Relaxed structures from a DFT study of B on C's site at the Si core of the basal 30° Shockley partial in SiC (P63mc)

They can include metastable forms and reference structures, such as a clean host or a free molecule. Learned potentials proposed many of the starting structures, and made any amorphous part.

The defect in the dipole's cell (BC447Si448, charge +1), relaxed in r2SCAN:
896
Lattice="19.1785 -20.1684 -0.681 18.2296 20.1684 0.7312 0 0 12.3107" pbc="T T T"
C 20.72 -0.31 0.028
Si 11.868 0.266 0.049
Si 17.146 0.313 0.04
Si 20.82 -2.2 0.143
C 15.397 -0.329 0.093
C 17.272 -17.955 0.18
Si 20.835 -17.332 0.187
C 20.887 -15.442 0.242
C 20.897 -5.352 0.245
Si 19.105 -4.728 0.233
C 19.056 -2.832 0.165
C 24.441 -2.798 0.195
Si 15.491 -2.217 0.197
Si 26.226 -2.175 0.232
C 15.555 -15.429 0.279
Si 19.115 -14.807 0.253
C 19.141 -12.912 0.287
C 24.501 -12.928 0.31
Si 15.588 -12.281 0.323
Si 20.926 -12.289 0.288
C 15.593 -10.399 0.325
C 20.931 -10.398 0.3
Si 17.37 -9.769 0.301
Si 22.713 -9.765 0.321
C 17.362 -7.876 0.285
C 22.705 -7.862 0.316
Si 15.582 -7.258 0.3
Si 20.918 -7.245 0.284
C 15.562 -5.373 0.274
C 26.275 -5.32 0.349
Si 13.781 -4.753 0.313
Si 24.473 -4.705 0.279
C 13.742 -2.861 0.278
Si 10.249 -2.317 0.337
C 13.808 -12.896 0.365
C 10.256 -10.388 0.431
C 26.286 -10.408 0.38
Si 12.036 -9.769 0.377
Si 28.07 -9.776 0.444
C 12.032 -7.889 0.358
Si 10.252 -7.282 0.419
Si 26.281 -7.228 0.383
C 10.248 -5.411 0.422
C 28.065 -7.864 0.467
Si 8.477 -4.782 0.496
Si 29.892 -4.725 0.517
C 8.485 -2.905 0.534
C 31.671 -5.359 0.581
C 29.932 -2.838 0.557
Si 4.996 -2.22 0.646
Si 8.665 0.248 0.59
C 3.217 -2.844 0.659
Si 31.744 -2.2 0.662
C 5.071 -0.327 0.744
C 31.901 -0.3 0.791
Si 3.324 0.313 0.77
Si 35.422 0.323 0.821
Si 30.199 0.388 0.82
C 3.424 2.203 0.867
Si 7.05 2.786 0.934
Si 33.747 2.852 0.948
C 8.847 2.114 0.987
C 30.234 2.276 1.003
C 7.089 4.684 0.992
Si 5.303 5.336 0.959
Si 7.111 7.856 1.036
Si 10.698 5.295 1.12
Si 32.025 5.388 1.065
C 10.69 7.209 1.12
Si 28.509 2.959 1.175
C 28.486 4.811 1.18
C 26.709 7.298 1.242
Si 12.472 7.85 1.203
Si 28.487 7.911 1.179
C 12.464 9.751 1.211
Si 24.924 10.403 1.231
C 24.927 12.283 1.225
Si 12.472 12.915 1.238
C 24.994 2.264 1.35
C 12.498 4.683 1.259
C 23.181 4.757 1.337
Si 16.077 5.35 1.331
Si 26.709 5.425 1.258
C 16.053 7.246 1.284
C 21.383 7.267 1.315
Si 17.827 7.877 1.306
Si 23.151 7.901 1.291
C 17.817 9.766 1.292
C 23.148 9.779 1.269
Si 14.248 10.387 1.257
Si 19.595 10.401 1.293
C 14.252 12.288 1.274
C 19.601 12.294 1.298
Si 17.825 12.916 1.304
Si 23.156 12.911 1.27
C 17.849 14.806 1.331
C 23.172 14.793 1.298
Si 16.078 15.438 1.327
Si 21.407 15.432 1.332
C 14.342 2.19 1.427
C 19.708 2.217 1.441
Si 12.524 2.786 1.356
Si 17.917 2.838 1.436
Si 23.212 2.874 1.394
C 17.867 4.727 1.365
Si 21.4 5.378 1.352
C 16.127 17.335 1.384
Si 17.92 17.964 1.405
Si 19.808 0.322 1.548
Si 25.077 0.38 1.496
C 18 19.86 1.484
C 18.062 -0.321 1.583
C 23.362 -0.298 1.555
Si 14.452 0.299 1.605
C 19.93 -17.958 1.711
Si 18.169 -17.326 1.728
C 16.395 -2.844 1.736
C 21.733 -2.821 1.704
Si 18.15 -2.209 1.692
Si 23.503 -2.189 1.703
C 12.664 -0.351 1.697
C 18.216 -15.437 1.786
Si 16.45 -14.799 1.818
Si 21.793 -14.815 1.791
C 21.818 -12.916 1.824
Si 18.253 -12.287 1.831
Si 23.606 -12.296 1.846
C 18.26 -10.399 1.838
Si 20.039 -9.767 1.836
C 14.694 -7.877 1.848
C 20.03 -7.871 1.824
Si 18.247 -7.251 1.817
C 18.226 -5.363 1.783
C 23.581 -5.337 1.82
Si 16.441 -4.737 1.795
Si 21.781 -4.72 1.779
C 27.16 -2.784 1.825
Si 12.828 -2.232 1.809
C 16.471 -12.908 1.852
Si 12.926 -12.267 1.915
C 12.927 -10.393 1.908
C 23.608 -10.399 1.866
Si 14.703 -9.766 1.867
Si 25.392 -9.767 1.91
C 25.386 -7.855 1.916
Si 12.913 -7.262 1.885
Si 23.596 -7.236 1.859
C 12.893 -5.377 1.869
Si 11.112 -4.755 1.945
Si 27.17 -4.695 1.901
Si 9.363 -9.769 1.978
C 9.361 -7.896 1.964
Si 7.587 -7.273 2.023
Si 28.963 -7.236 2.023
C 7.596 -5.399 2.045
C 28.967 -5.329 2.033
C 11.066 -2.83 1.951
Si 5.836 -4.748 2.103
Si 32.575 -4.725 2.143
Si 7.664 -2.258 2.115
Si 28.99 -2.23 2.069
C 5.874 -2.855 2.16
C 32.62 -2.822 2.204
Si 2.345 -2.208 2.208
Si 34.425 -2.201 2.248
C 7.825 -0.367 2.193
C 2.417 -0.313 2.286
B 29.105 -0.289 2.253
C 34.512 -0.304 2.348
Si 0.666 0.32 2.305
Si 6.024 0.287 2.273
Si 32.758 0.336 2.371
C 6.124 2.174 2.44
Si 4.344 2.82 2.423
C 32.848 2.225 2.483
C 4.394 4.713 2.482
Si 9.781 2.726 2.618
Si 31.109 2.885 2.555
C 9.791 4.644 2.623
C 31.129 4.765 2.612
Si 8.001 5.307 2.555
C 8.007 7.219 2.581
Si 9.792 7.845 2.649
Si 27.554 0.581 2.74
C 27.58 2.388 2.743
Si 29.374 5.429 2.702
C 29.376 7.3 2.708
C 9.786 9.751 2.674
Si 11.568 10.387 2.74
C 25.817 4.809 2.819
Si 13.395 5.328 2.8
C 13.375 7.23 2.758
C 24.04 7.29 2.83
Si 15.154 7.866 2.81
Si 25.814 7.911 2.785
C 15.143 9.759 2.804
C 20.484 9.773 2.831
C 25.814 9.781 2.763
Si 16.924 10.395 2.827
Si 22.26 10.406 2.812
C 11.567 12.296 2.762
C 16.929 12.292 2.838
C 22.266 12.293 2.811
Si 15.15 12.915 2.823
Si 20.493 12.917 2.837
C 15.173 14.809 2.85
C 11.608 2.136 2.898
Si 25.814 2.951 2.865
C 15.192 4.714 2.87
C 20.527 4.738 2.904
Si 18.743 5.363 2.897
Si 24.043 5.411 2.86
C 18.72 7.257 2.853
Si 20.491 7.888 2.851
C 20.514 14.803 2.865
Si 18.746 15.437 2.88
C 18.791 17.331 2.934
C 17.04 2.207 2.984
C 22.354 2.232 2.951
Si 15.239 2.824 2.955
Si 20.571 2.851 2.967
C 15.406 -0.333 3.137
C 20.701 -0.312 3.106
C 25.992 -0.254 3.086
Si 17.151 0.311 3.097
Si 22.441 0.338 3.072
C 19.05 -2.833 3.245
Si 20.813 -2.201 3.223
C 17.269 -17.954 3.256
Si 20.837 -17.332 3.262
C 20.888 -15.441 3.32
Si 19.115 -14.806 3.33
C 15.563 -5.373 3.348
C 20.895 -5.354 3.324
Si 19.103 -4.729 3.312
C 13.743 -2.865 3.335
C 24.437 -2.794 3.278
Si 15.492 -2.221 3.262
Si 26.223 -2.153 3.305
Si 11.793 0.256 3.297
C 15.553 -15.428 3.356
C 13.807 -12.895 3.443
C 19.141 -12.911 3.364
C 24.499 -12.925 3.387
Si 15.588 -12.281 3.399
Si 20.926 -12.289 3.365
C 15.593 -10.399 3.399
C 20.931 -10.398 3.378
Si 17.37 -9.769 3.378
Si 22.713 -9.766 3.399
C 12.032 -7.889 3.435
C 17.362 -7.876 3.361
C 22.704 -7.864 3.394
Si 15.582 -7.258 3.377
Si 20.917 -7.246 3.362
C 26.273 -5.317 3.439
Si 13.782 -4.755 3.386
Si 24.471 -4.702 3.361
C 10.256 -10.384 3.509
C 26.286 -10.407 3.458
Si 12.037 -9.768 3.453
Si 28.07 -9.775 3.523
C 28.064 -7.862 3.546
Si 10.252 -7.283 3.487
Si 26.28 -7.226 3.468
C 10.247 -5.413 3.493
Si 8.475 -4.788 3.584
Si 29.884 -4.704 3.605
C 8.473 -2.916 3.645
Si 10.228 -2.315 3.598
C 31.664 -5.349 3.658
C 3.217 -2.843 3.73
C 29.914 -2.797 3.655
Si 4.998 -2.22 3.715
Si 31.721 -2.184 3.739
C 5.081 -0.326 3.787
Si 3.328 0.312 3.827
Si 8.593 0.263 3.839
C 31.806 -0.279 3.882
Si 35.419 0.325 3.896
C 3.427 2.202 3.941
Si 30.059 0.431 3.983
Si 7.036 2.802 4.019
Si 33.744 2.853 4.026
Si 5.3 5.342 4.038
C 8.812 2.138 4.083
C 30.196 2.292 4.104
C 7.082 4.694 4.071
Si 32.024 5.388 4.146
Si 7.111 7.856 4.114
C 10.218 -0.506 4.16
Si 10.7 5.295 4.194
C 10.691 7.21 4.197
Si 28.47 2.973 4.262
C 12.504 4.688 4.33
C 28.48 4.827 4.257
Si 26.704 5.435 4.337
C 26.706 7.306 4.32
Si 12.473 7.85 4.281
Si 28.486 7.916 4.257
C 12.464 9.752 4.289
C 23.148 9.781 4.347
Si 14.247 10.389 4.335
Si 24.924 10.405 4.309
C 24.928 12.285 4.301
Si 12.469 12.92 4.315
Si 23.156 12.912 4.346
C 24.981 2.267 4.425
Si 12.538 2.796 4.427
C 17.865 4.726 4.444
C 23.177 4.76 4.415
Si 16.075 5.349 4.409
Si 21.398 5.379 4.431
C 16.052 7.245 4.362
C 21.382 7.269 4.393
Si 17.826 7.878 4.384
Si 23.15 7.904 4.37
C 17.817 9.767 4.37
Si 19.594 10.401 4.371
C 14.25 12.292 4.352
C 19.601 12.294 4.376
Si 17.825 12.916 4.382
C 17.849 14.806 4.409
C 23.172 14.794 4.371
Si 16.077 15.439 4.403
Si 21.408 15.433 4.407
C 14.359 2.192 4.5
C 19.705 2.216 4.522
Si 17.914 2.837 4.515
Si 23.208 2.875 4.473
C 16.126 17.336 4.459
Si 17.919 17.965 4.482
C 23.334 -0.293 4.624
Si 19.796 0.321 4.63
Si 25.055 0.375 4.57
C 17.997 19.861 4.561
C 18.043 -0.32 4.665
Si 14.538 0.298 4.668
C 19.933 -17.959 4.787
Si 18.17 -17.326 4.804
C 16.383 -2.841 4.815
C 21.727 -2.823 4.781
Si 18.142 -2.209 4.771
Si 23.493 -2.182 4.78
C 12.849 -0.366 4.754
C 18.216 -15.437 4.863
Si 16.45 -14.799 4.895
Si 21.79 -14.811 4.869
C 16.471 -12.907 4.93
C 21.816 -12.914 4.902
Si 18.253 -12.286 4.909
Si 23.606 -12.296 4.925
C 18.259 -10.399 4.916
C 23.608 -10.398 4.944
Si 14.708 -9.771 4.945
Si 20.038 -9.767 4.914
C 14.705 -7.89 4.925
C 20.029 -7.871 4.903
Si 18.245 -7.251 4.895
Si 23.595 -7.236 4.937
C 12.927 -5.416 4.946
C 18.222 -5.362 4.861
C 23.578 -5.338 4.898
Si 16.435 -4.736 4.874
Si 21.779 -4.72 4.857
C 27.187 -2.734 4.903
Si 12.874 -2.26 4.883
Si 12.926 -12.264 4.993
C 12.928 -10.39 4.985
Si 25.392 -9.766 4.989
C 9.364 -7.888 5.043
C 25.385 -7.854 4.996
Si 12.93 -7.282 4.962
Si 11.153 -4.835 5.019
Si 27.183 -4.669 4.98
C 11.167 -3.007 5.021
Si 9.364 -9.765 5.057
Si 7.586 -7.274 5.103
Si 28.962 -7.231 5.101
C 7.588 -5.403 5.125
C 28.968 -5.323 5.114
Si 5.826 -4.754 5.181
Si 32.576 -4.72 5.217
C 5.841 -2.869 5.239
Si 7.601 -2.25 5.197
Si 29.014 -2.144 5.191
C 32.622 -2.818 5.271
Si 2.352 -2.208 5.285
Si 34.424 -2.199 5.32
C 7.614 -0.357 5.293
C 2.435 -0.312 5.361
C 34.507 -0.302 5.412
Si 0.674 0.319 5.38
Si 5.928 0.303 5.364
Si 32.754 0.341 5.439
C 29.145 -0.246 5.492
C 6.1 2.188 5.52
Si 4.333 2.832 5.503
C 32.842 2.229 5.556
Si 31.101 2.889 5.639
C 4.388 4.72 5.56
Si 8.003 5.308 5.632
Si 9.8 2.739 5.686
C 9.797 4.651 5.7
C 31.128 4.769 5.692
C 8.008 7.22 5.659
Si 9.793 7.845 5.726
C 27.584 2.385 5.797
Si 29.374 5.437 5.776
C 13.374 7.228 5.837
C 29.377 7.307 5.785
C 9.786 9.752 5.752
C 25.815 9.784 5.842
Si 11.568 10.39 5.817
C 11.567 12.299 5.84
C 10.244 -0.514 5.899
Si 25.829 2.941 5.928
C 25.819 4.806 5.894
Si 13.393 5.325 5.881
Si 24.046 5.409 5.937
C 18.721 7.257 5.931
C 24.04 7.289 5.907
Si 15.153 7.865 5.888
Si 20.492 7.888 5.929
Si 25.814 7.914 5.864
C 15.142 9.759 5.881
C 20.485 9.773 5.91
Si 16.923 10.395 5.905
Si 22.26 10.407 5.891
C 16.928 12.293 5.915
C 22.267 12.294 5.889
Si 15.149 12.916 5.9
Si 20.493 12.918 5.915
C 15.172 14.81 5.926
C 20.515 14.804 5.943
C 11.638 2.154 5.957
C 22.356 2.231 6.033
Si 15.236 2.823 6.036
Si 20.574 2.85 6.047
C 15.191 4.713 5.952
C 20.528 4.738 5.982
Si 18.744 5.363 5.975
Si 18.747 15.438 5.957
C 18.794 17.333 6.011
C 25.938 -0.283 6.087
Si 22.442 0.337 6.148
Si 27.578 0.562 6.148
C 17.038 2.207 6.067
C 15.398 -0.329 6.249
C 20.702 -0.312 6.187
Si 11.869 0.266 6.204
Si 17.148 0.312 6.197
C 17.268 -17.954 6.331
Si 20.836 -17.331 6.341
C 19.05 -2.834 6.322
Si 20.812 -2.202 6.301
C 15.553 -15.429 6.433
C 20.887 -15.441 6.397
Si 19.115 -14.806 6.408
C 19.141 -12.911 6.442
Si 20.926 -12.289 6.443
C 17.362 -7.876 6.441
Si 20.916 -7.245 6.44
C 15.562 -5.373 6.43
C 20.894 -5.354 6.402
Si 19.102 -4.729 6.389
Si 24.469 -4.702 6.437
C 13.742 -2.861 6.434
C 24.428 -2.802 6.351
Si 15.492 -2.218 6.353
Si 26.202 -2.144 6.366
C 13.806 -12.895 6.521
C 24.501 -12.928 6.465
Si 15.587 -12.281 6.478
C 15.592 -10.399 6.48
C 20.931 -10.398 6.456
C 26.287 -10.407 6.536
Si 12.036 -9.768 6.533
Si 17.37 -9.768 6.457
Si 22.713 -9.765 6.477
C 12.032 -7.889 6.513
C 22.704 -7.863 6.473
Si 15.582 -7.257 6.455
Si 26.282 -7.219 6.543
C 26.277 -5.303 6.512
Si 13.781 -4.753 6.469
Si 10.249 -2.317 6.493
C 10.256 -10.387 6.588
Si 28.07 -9.773 6.6
C 28.064 -7.859 6.623
Si 10.252 -7.282 6.575
C 10.248 -5.411 6.578
C 31.669 -5.348 6.735
Si 8.477 -4.782 6.651
Si 29.891 -4.7 6.679
C 8.485 -2.905 6.689
C 29.932 -2.796 6.727
Si 8.666 0.248 6.745
C 3.217 -2.843 6.813
Si 4.996 -2.22 6.801
Si 31.749 -2.19 6.818
C 5.071 -0.327 6.899
Si 3.324 0.313 6.924
C 31.876 -0.292 6.962
Si 35.417 0.324 6.969
Si 30.147 0.354 7.036
C 3.424 2.203 7.021
C 8.847 2.114 7.143
Si 7.05 2.786 7.089
Si 33.743 2.852 7.101
C 7.09 4.684 7.147
Si 5.303 5.337 7.115
C 30.204 2.252 7.171
Si 32.023 5.388 7.223
Si 7.112 7.856 7.192
Si 28.485 2.981 7.312
C 28.49 4.832 7.33
Si 10.698 5.295 7.275
C 10.69 7.21 7.276
Si 28.487 7.912 7.337
C 12.498 4.683 7.414
Si 26.71 5.429 7.41
C 16.053 7.246 7.439
C 26.708 7.302 7.396
Si 12.472 7.851 7.358
Si 23.152 7.902 7.448
C 12.464 9.753 7.366
C 17.817 9.767 7.447
C 23.148 9.779 7.426
Si 14.247 10.389 7.413
Si 19.595 10.401 7.449
Si 24.925 10.404 7.388
C 14.25 12.292 7.43
C 24.927 12.283 7.381
Si 12.47 12.922 7.392
Si 23.156 12.911 7.426
C 25.001 2.255 7.5
Si 12.524 2.786 7.511
Si 23.222 2.869 7.55
C 17.867 4.727 7.521
C 23.183 4.755 7.493
Si 16.077 5.35 7.487
Si 21.402 5.376 7.509
C 21.384 7.266 7.471
Si 17.827 7.878 7.462
C 19.601 12.294 7.453
Si 17.825 12.916 7.459
C 17.849 14.807 7.486
C 23.171 14.793 7.454
Si 16.077 15.439 7.48
Si 21.407 15.433 7.487
C 16.125 17.337 7.534
Si 25.073 0.356 7.634
C 14.342 2.19 7.583
C 19.709 2.216 7.601
Si 17.918 2.838 7.594
Si 17.918 17.965 7.557
C 17.996 19.861 7.633
C 18.063 -0.321 7.744
C 23.348 -0.298 7.712
Si 19.809 0.322 7.711
Si 18.15 -2.209 7.85
Si 14.453 0.299 7.761
C 19.93 -17.958 7.864
Si 18.169 -17.326 7.881
C 18.216 -15.437 7.94
Si 21.793 -14.815 7.946
C 18.225 -5.363 7.94
Si 21.78 -4.72 7.935
C 16.395 -2.844 7.893
C 21.73 -2.823 7.86
Si 23.499 -2.186 7.858
C 12.664 -0.351 7.852
Si 16.451 -14.799 7.972
C 16.472 -12.908 8.007
C 21.818 -12.916 7.979
Si 18.253 -12.287 7.986
Si 23.606 -12.296 8.002
C 18.26 -10.399 7.994
C 23.609 -10.398 8.021
Si 14.703 -9.766 8.022
Si 20.039 -9.767 7.992
C 14.694 -7.877 8.003
C 20.03 -7.871 7.981
Si 12.912 -7.262 8.04
Si 18.247 -7.251 7.973
Si 23.595 -7.235 8.015
C 12.894 -5.377 8.024
C 23.58 -5.337 7.977
Si 16.44 -4.737 7.951
C 27.205 -2.721 7.974
Si 12.828 -2.232 7.965
Si 12.925 -12.267 8.071
C 12.926 -10.393 8.063
Si 9.363 -9.77 8.135
Si 25.392 -9.765 8.065
C 9.361 -7.896 8.12
C 25.386 -7.852 8.071
Si 11.113 -4.755 8.1
Si 27.189 -4.662 8.054
C 11.067 -2.83 8.107
Si 7.588 -7.273 8.179
Si 28.964 -7.23 8.177
C 7.596 -5.399 8.2
C 28.973 -5.321 8.189
Si 5.836 -4.748 8.258
Si 32.58 -4.724 8.297
C 5.874 -2.855 8.315
Si 7.664 -2.258 8.271
Si 29.053 -2.164 8.27
C 7.825 -0.367 8.348
C 32.63 -2.825 8.355
Si 2.345 -2.208 8.362
Si 34.432 -2.201 8.401
C 2.417 -0.313 8.439
Si 6.024 0.287 8.428
C 34.525 -0.305 8.497
Si 0.666 0.32 8.457
Si 32.775 0.333 8.525
Si 27.646 0.549 8.518
C 29.285 -0.293 8.568
C 6.124 2.174 8.595
C 32.851 2.224 8.634
Si 4.343 2.819 8.578
C 4.394 4.713 8.637
Si 31.106 2.873 8.708
Si 8.001 5.307 8.711
C 8.008 7.219 8.736
Si 9.78 2.726 8.773
C 9.791 4.644 8.778
C 31.129 4.758 8.767
Si 9.792 7.846 8.804
C 9.786 9.752 8.829
C 27.628 2.365 8.881
Si 29.374 5.421 8.859
C 13.376 7.23 8.913
C 29.376 7.296 8.868
Si 25.817 7.907 8.942
C 25.815 9.779 8.92
Si 11.568 10.389 8.894
C 11.568 12.299 8.917
Si 25.859 2.924 9.002
C 15.192 4.714 9.026
C 25.831 4.792 8.969
Si 13.395 5.328 8.955
Si 24.055 5.401 9.014
C 18.722 7.256 9.009
C 24.044 7.283 8.985
Si 15.154 7.866 8.965
Si 20.493 7.887 9.007
C 15.143 9.759 8.958
C 20.485 9.772 8.987
Si 16.924 10.395 8.982
Si 22.26 10.405 8.969
C 16.93 12.292 8.993
C 22.266 12.292 8.967
Si 15.151 12.915 8.978
Si 20.493 12.917 8.993
C 15.175 14.809 9.004
C 20.514 14.803 9.02
Si 18.746 15.437 9.034
C 11.607 2.136 9.053
C 17.04 2.207 9.141
C 22.366 2.23 9.111
Si 15.239 2.824 9.111
Si 20.579 2.849 9.125
C 20.531 4.736 9.061
Si 18.746 5.362 9.053
C 18.79 17.331 9.088
C 26.076 -0.248 9.192
Si 22.463 0.337 9.234
C 15.406 -0.333 9.294
C 20.716 -0.31 9.273
Si 17.151 0.312 9.255
C 17.273 -17.955 9.41
Si 20.836 -17.333 9.417
C 19.054 -2.832 9.402
C 24.451 -2.79 9.426
Si 15.492 -2.221 9.418
Si 20.818 -2.2 9.38
Si 26.239 -2.131 9.447
C 15.556 -15.429 9.51
C 20.888 -15.442 9.475
Si 19.115 -14.807 9.485
C 19.141 -12.912 9.519
C 24.499 -12.925 9.543
Si 20.926 -12.29 9.52
C 20.931 -10.398 9.533
Si 17.37 -9.769 9.534
C 17.362 -7.877 9.517
C 22.704 -7.864 9.55
Si 15.582 -7.258 9.533
Si 20.917 -7.245 9.518
C 15.563 -5.374 9.504
C 20.896 -5.353 9.481
Si 13.782 -4.755 9.542
Si 19.104 -4.728 9.468
Si 24.478 -4.696 9.512
C 13.743 -2.865 9.491
Si 11.792 0.256 9.453
C 13.808 -12.895 9.596
Si 15.588 -12.281 9.554
C 15.593 -10.399 9.555
C 26.287 -10.408 9.612
Si 12.036 -9.77 9.609
Si 22.713 -9.766 9.554
C 12.032 -7.89 9.591
Si 10.252 -7.283 9.643
Si 26.283 -7.22 9.618
C 10.247 -5.414 9.648
C 26.281 -5.304 9.585
C 10.256 -10.388 9.665
Si 28.069 -9.775 9.676
C 28.065 -7.862 9.698
Si 8.475 -4.788 9.74
C 31.671 -5.354 9.813
Si 29.893 -4.713 9.759
C 8.473 -2.916 9.8
C 29.939 -2.813 9.811
Si 10.228 -2.315 9.753
C 3.217 -2.843 9.885
Si 4.997 -2.22 9.87
Si 31.755 -2.193 9.902
C 5.08 -0.326 9.942
Si 3.327 0.312 9.981
Si 8.593 0.262 9.994
Si 35.43 0.323 10.05
C 31.881 -0.295 10.051
Si 30.143 0.356 10.092
C 3.426 2.202 10.096
C 8.812 2.138 10.239
Si 7.035 2.802 10.174
Si 33.749 2.853 10.178
C 7.082 4.694 10.226
Si 5.299 5.341 10.193
C 10.218 -0.506 10.316
C 30.225 2.243 10.252
Si 10.7 5.295 10.349
Si 32.026 5.388 10.296
Si 7.111 7.856 10.269
Si 28.502 2.922 10.396
C 28.487 4.792 10.418
C 10.691 7.21 10.351
Si 12.473 7.85 10.435
Si 28.487 7.91 10.414
C 12.464 9.751 10.443
C 12.504 4.688 10.485
Si 26.715 5.415 10.489
C 16.052 7.245 10.517
C 21.386 7.266 10.549
C 26.711 7.292 10.475
Si 17.827 7.877 10.539
Si 23.154 7.899 10.525
C 17.817 9.766 10.524
C 23.149 9.777 10.503
Si 14.248 10.388 10.49
Si 19.595 10.401 10.526
Si 24.925 10.403 10.465
C 14.252 12.29 10.507
C 19.601 12.293 10.531
C 24.927 12.283 10.457
Si 12.472 12.918 10.471
Si 17.826 12.916 10.537
Si 23.157 12.912 10.501
C 23.172 14.794 10.527
C 25.017 2.264 10.578
Si 12.537 2.796 10.583
Si 23.23 2.869 10.626
C 17.866 4.725 10.598
C 23.188 4.753 10.57
Si 16.076 5.349 10.564
Si 21.405 5.375 10.586
C 17.85 14.806 10.564
Si 16.079 15.437 10.559
Si 21.407 15.433 10.562
C 16.129 17.334 10.615
Si 17.921 17.964 10.637
Si 25.151 0.384 10.702
C 14.358 2.192 10.655
C 19.707 2.216 10.677
Si 17.915 2.836 10.67
C 18.005 19.859 10.715
C 18.047 -0.319 10.822
C 23.407 -0.289 10.789
Si 14.537 0.298 10.823
Si 19.802 0.321 10.787
C 19.933 -17.96 10.943
C 21.742 -2.817 10.935
Si 18.144 -2.208 10.927
Si 23.515 -2.182 10.932
C 12.848 -0.366 10.909
Si 18.171 -17.327 10.96
C 18.217 -15.438 11.019
Si 21.79 -14.811 11.025
C 18.222 -5.362 11.017
Si 16.436 -4.735 11.029
Si 21.784 -4.718 11.011
C 16.385 -2.84 10.971
Si 12.873 -2.259 11.039
Si 16.451 -14.8 11.05
C 16.471 -12.908 11.085
C 21.816 -12.914 11.057
Si 12.926 -12.269 11.148
Si 18.253 -12.287 11.064
Si 23.605 -12.297 11.08
C 12.927 -10.393 11.141
C 18.259 -10.399 11.071
C 23.608 -10.399 11.099
Si 14.707 -9.773 11.1
Si 20.038 -9.767 11.07
Si 25.392 -9.767 11.141
C 14.704 -7.891 11.081
C 20.029 -7.87 11.058
C 25.386 -7.855 11.146
Si 12.929 -7.283 11.118
Si 18.245 -7.251 11.051
Si 23.597 -7.235 11.091
C 12.927 -5.416 11.102
C 23.582 -5.336 11.05
Si 27.187 -4.675 11.133
C 27.199 -2.736 11.059
Si 9.364 -9.766 11.212
C 9.363 -7.889 11.198
Si 11.153 -4.835 11.174
C 11.167 -3.007 11.176
Si 7.586 -7.275 11.258
Si 28.963 -7.239 11.254
C 7.588 -5.403 11.28
C 28.97 -5.336 11.263
Si 5.826 -4.754 11.337
Si 29.038 -2.18 11.336
Si 32.581 -4.729 11.375
C 5.841 -2.869 11.394
C 32.633 -2.831 11.435
Si 2.352 -2.208 11.441
Si 7.6 -2.25 11.352
C 7.613 -0.357 11.448
Si 34.434 -2.202 11.48
C 2.436 -0.313 11.517
Si 0.675 0.318 11.537
Si 5.927 0.303 11.519
C 29.213 -0.281 11.569
C 34.537 -0.306 11.573
Si 32.795 0.334 11.591
C 6.1 2.188 11.676
C 32.86 2.225 11.711
Si 4.333 2.831 11.659
C 4.387 4.72 11.715
Si 9.799 2.739 11.841
Si 31.121 2.889 11.777
C 31.135 4.768 11.839
Si 8.002 5.308 11.788
C 8.008 7.219 11.814
C 9.797 4.651 11.855
Si 29.377 5.421 11.93
C 29.376 7.295 11.942
Si 9.793 7.845 11.881
C 9.786 9.751 11.906
C 27.617 2.317 11.983
Si 13.393 5.325 12.036
C 13.374 7.228 11.992
Si 15.153 7.864 12.043
Si 25.818 7.908 12.018
C 15.143 9.758 12.036
C 25.816 9.78 11.996
Si 11.569 10.387 11.972
Si 22.26 10.406 12.045
C 11.568 12.295 11.995
C 22.267 12.294 12.044
C 10.244 -0.514 12.054
C 11.638 2.154 12.112
Si 25.846 2.92 12.093
C 15.19 4.713 12.106
C 20.53 4.736 12.136
C 25.833 4.786 12.052
Si 18.745 5.362 12.129
Si 24.054 5.4 12.092
C 18.722 7.256 12.086
C 24.046 7.282 12.063
Si 20.492 7.887 12.084
C 20.485 9.772 12.064
Si 16.924 10.394 12.06
C 16.93 12.291 12.07
Si 15.152 12.913 12.056
Si 20.494 12.917 12.07
C 15.177 14.806 12.083
C 20.515 14.804 12.098
Si 18.748 15.437 12.113
Si 27.701 0.506 12.182
C 17.037 2.207 12.221
C 22.365 2.23 12.183
Si 15.235 2.823 12.191
Si 20.578 2.849 12.199
C 18.794 17.332 12.167
C 26.058 -0.271 12.326
Si 22.468 0.338 12.298
